Relaxed surfaces of Bi2NiO4 (P4/ncc)

Miller indices refer to the conventional cell with roughly a = 8.3 Å, c = 5.9 Å. A slab's termination, or an adsorbate's site, needn't be the most stable one. Unless it was free, the lattice is the bulk crystal's, which may come from another functional.

A (001) slab (16 Bi, 8 Ni and 32 O atoms), relaxed in r2SCAN+U:
56
Lattice="8.3234 0 0 0 8.3234 0 0 0 25.3388" pbc="T T F"
Ni 2.081 2.081 7.318
O 2.729 0.314 7.419
O 0.314 1.433 7.419
O 3.848 2.729 7.419
O 1.433 3.848 7.419
Bi 4.629 0.687 8.188
Bi 7.856 3.474 8.188
Bi 3.474 4.629 8.188
Bi 0.687 7.856 8.188
O 5.458 4.536 9.256
O 7.949 5.458 9.256
Ni 6.243 6.243 9.292
O 4.536 7.027 9.256
O 7.027 7.949 9.256
O 1.215 0.387 10.139
O 3.775 1.215 10.139
Ni 2.081 2.081 10.099
O 0.387 2.947 10.139
O 2.947 3.775 10.139
Bi 7.549 0.629 11.158
Bi 4.936 3.533 11.158
Bi 0.629 4.936 11.158
Bi 3.533 7.549 11.158
O 7.082 4.568 12.134
O 4.568 5.403 12.134
O 7.917 7.082 12.134
O 5.403 7.917 12.134
Ni 6.243 6.243 12.2
Ni 2.081 2.081 13.139
O 2.92 0.406 13.205
O 0.406 1.242 13.205
O 3.756 2.92 13.205
O 1.242 3.756 13.205
Bi 4.791 0.774 14.181
Bi 7.694 3.387 14.181
Bi 3.387 4.791 14.181
Bi 0.774 7.694 14.181
O 5.376 4.549 15.2
O 7.936 5.376 15.2
Ni 6.243 6.243 15.24
O 4.549 7.109 15.2
O 7.109 7.936 15.2
Ni 2.081 2.081 16.047
O 1.296 0.374 16.083
O 3.787 1.296 16.083
O 0.374 2.866 16.083
O 2.866 3.787 16.083
Bi 7.636 0.468 17.151
Bi 4.849 3.694 17.151
Bi 0.468 4.849 17.151
Bi 3.694 7.636 17.151
O 6.891 4.476 17.92
O 4.476 5.595 17.92
O 8.009 6.891 17.92
O 5.595 8.009 17.92
Ni 6.243 6.243 18.021

A (112) slab (32 Bi, 16 Ni and 64 O atoms), relaxed in r2SCAN+U:
112
Lattice="11.7711 0 0 0 13.1695 0 0 0 28.3442" pbc="T T F"
O 10.978 12.274 7.376
Bi 0.892 0.233 7.718
O 1.704 11.445 7.709
Ni 11.749 10.69 8.07
O 10.062 10.043 8.541
Bi 8.926 11.825 8.521
O 0.795 9.245 8.949
O 6.643 13.138 9.127
Bi 2.852 10.411 9.221
O 4.096 12.196 9.501
O 0.71 0.333 9.754
Ni 5.871 11.616 9.851
O 5.057 7.041 10.016
Bi 10.947 8.618 10.106
O 7.618 10.943 10.123
Bi 6.654 8.378 10.23
Bi 7.057 1.554 10.338
O 9.935 12.491 10.317
O 7.543 6.219 10.466
Ni 0.004 11.969 10.547
O 5.143 10.019 10.57
Ni 5.827 5.462 10.699
O 1.818 11.44 10.852
Bi 3 0.212 10.964
O 4.113 4.808 11.068
Bi 3.085 6.623 11.104
O 11.14 10.379 11.421
O 5.309 1.355 11.5
O 6.563 3.961 11.568
O 0.63 7.921 11.687
Bi 8.62 5.205 11.92
Bi 8.789 11.571 11.936
O 7.632 0.278 12.028
O 9.991 6.933 12.165
O 6.461 8.428 12.403
Ni 5.833 12.96 12.411
Ni 11.746 6.377 12.509
O 11.006 1.843 12.644
O 4.051 12.445 12.634
Bi 4.925 3.396 12.801
O 1.735 5.757 12.755
Bi 4.876 9.94 12.804
Bi 0.832 3.142 12.9
O 4.054 7.319 12.924
Bi 0.983 9.772 12.866
O 1.702 0.846 13.076
Ni 5.866 6.8 13.204
O 6.431 11.373 13.181
Ni 11.699 0.222 13.263
O 11.078 4.783 13.309
O 7.677 6.313 13.51
O 9.927 12.865 13.594
Bi 8.965 1.631 13.756
Bi 8.951 8.137 13.758
O 5.296 5.247 14.066
O 0.573 11.832 14.08
O 6.475 2.698 14.278
O 11.198 9.282 14.264
Bi 2.806 6.314 14.588
Bi 2.82 12.977 14.586
O 4.094 1.632 14.834
O 1.844 8.25 14.75
O 0.693 3.162 15.035
Ni 5.905 1.145 15.14
Ni 0.072 7.723 15.081
O 5.34 9.742 15.164
O 10.069 7.099 15.268
O 7.717 0.626 15.42
Bi 10.939 4.803 15.445
Bi 6.846 4.549 15.543
Bi 6.895 11.174 15.54
Bi 10.788 11.343 15.479
O 10.036 2.188 15.59
O 0.765 6.102 15.7
O 7.72 8.67 15.71
Ni 0.025 1.568 15.836
Ni 5.938 8.155 15.933
O 5.311 12.687 15.941
O 1.78 1.012 16.179
O 4.139 7.667 16.316
Bi 3.152 2.74 16.424
Bi 2.982 9.544 16.408
O 11.141 0.024 16.657
O 5.208 3.984 16.776
O 6.462 6.59 16.844
O 0.632 10.735 16.923
Bi 8.686 1.322 17.24
O 7.658 3.137 17.276
Bi 8.771 7.732 17.38
O 9.953 9.674 17.492
Ni 5.944 2.483 17.645
Ni 11.767 9.146 17.797
O 6.629 11.095 17.775
O 4.228 1.725 17.878
Bi 4.714 6.39 18.007
O 1.836 8.623 18.027
Bi 5.117 12.737 18.114
O 4.153 10.171 18.221
Bi 0.824 12.496 18.238
O 6.714 0.904 18.329
Ni 5.9 9.498 18.493
O 11.061 7.612 18.59
O 7.675 8.918 18.843
Bi 8.919 10.704 19.123
O 5.128 7.977 19.217
O 10.976 11.87 19.396
Bi 2.845 9.29 19.823
O 1.709 11.072 19.803
Ni 0.022 10.425 20.274
Bi 10.879 7.712 20.626
O 10.067 9.67 20.636
O 0.793 8.84 20.968

A (102) slab (32 Bi, 16 Ni and 64 O atoms), relaxed in r2SCAN+U:
112
Lattice="8.3234 0 0 0 17.6634 0 0 0 27.1309" pbc="T T F"
O 2.628 17.527 7.322
Bi 0.595 0.848 7.712
O 0.253 16.436 7.682
O 5.534 4.254 7.775
Ni 2.019 15.819 7.81
O 3.793 15.254 8.12
Bi 4.569 17.461 8.09
O 7.983 3.278 8.181
Ni 6.231 2.66 8.351
O 4.502 1.953 8.527
O 1.377 14.186 8.507
O 6.95 0.973 8.858
Bi 5.262 5.755 9.043
Bi 7.797 14.821 9.075
Bi 3.421 13.741 9.49
Bi 0.541 4.276 9.712
O 1.191 0.745 9.862
O 2.698 9.654 10.117
O 3.747 17.581 10.16
O 7.037 5.279 10.308
Bi 3.537 2.123 10.438
O 0.266 8.681 10.382
Ni 2.047 16.788 10.408
Bi 0.693 10.715 10.525
O 5.407 14.186 10.474
Ni 1.988 7.965 10.573
O 4.546 4.53 10.659
O 0.327 16.019 10.733
O 7.909 13.333 10.784
Bi 7.582 0.764 10.938
O 3.723 7.322 10.919
Ni 6.197 3.728 11.029
Bi 4.582 9.616 11.006
O 2.9 15.212 11.039
Ni 6.207 12.592 11.051
O 7.929 2.966 11.207
O 1.21 6.365 11.172
O 4.509 11.816 11.267
O 5.395 2.137 11.55
O 7 10.964 11.558
Bi 7.709 7.135 11.939
Bi 4.899 15.791 11.902
Bi 3.42 5.831 12.375
Bi 0.593 14.469 12.382
O 1.193 10.597 12.65
O 2.918 1.763 12.856
O 3.759 9.829 12.987
O 0.411 0.978 13.127
O 5.383 6.293 13.236
O 7.065 15.173 13.186
Ni 2.09 0.161 13.335
Ni 2.074 9.01 13.26
Bi 3.524 12.038 13.274
Bi 0.809 3.061 13.471
O 7.919 5.536 13.533
O 4.552 14.368 13.469
O 0.404 8.232 13.598
Bi 7.515 10.707 13.66
O 3.771 17.063 13.662
Ni 6.234 13.607 13.796
Bi 4.8 1.73 13.857
Ni 6.25 4.758 13.871
O 2.941 7.475 13.895
O 1.258 16.258 13.945
O 7.912 12.79 14.004
O 4.564 3.939 14.144
O 5.405 12.005 14.275
O 7.13 3.171 14.481
Bi 7.73 16.962 14.749
Bi 4.903 7.937 14.756
Bi 0.615 6.633 15.192
Bi 3.424 15.641 15.229
O 1.324 2.804 15.573
O 2.929 11.631 15.581
O 3.814 1.952 15.864
O 0.394 10.802 15.924
O 7.114 7.403 15.959
Ni 2.116 1.176 16.08
Bi 3.742 4.152 16.125
Ni 2.126 10.04 16.102
O 5.424 16.22 16.092
O 4.6 6.446 16.212
Bi 0.741 13.004 16.193
O 0.415 0.435 16.346
O 7.997 15.412 16.398
O 3.778 9.238 16.472
Bi 7.63 3.053 16.606
Ni 6.335 5.803 16.558
O 8.058 5.087 16.749
Bi 4.786 11.645 16.693
Ni 6.276 14.643 16.723
O 2.916 17.246 16.657
O 1.286 8.489 16.823
O 5.625 4.114 17.014
O 4.577 13.85 16.971
O 7.132 13.024 17.269
Bi 7.782 9.492 17.419
Bi 4.902 0.027 17.641
Bi 3.062 8.013 18.088
Bi 0.526 16.611 18.056
O 1.373 12.795 18.273
O 3.821 11.815 18.604
O 6.947 17.245 18.624
Ni 2.093 11.108 18.78
O 0.34 10.49 18.95
Bi 3.755 13.97 19.041
O 4.531 16.177 19.011
Ni 6.305 15.613 19.321
O 2.79 9.514 19.356
Bi 7.728 12.92 19.419
O 8.071 14.995 19.449
O 5.696 13.905 19.809
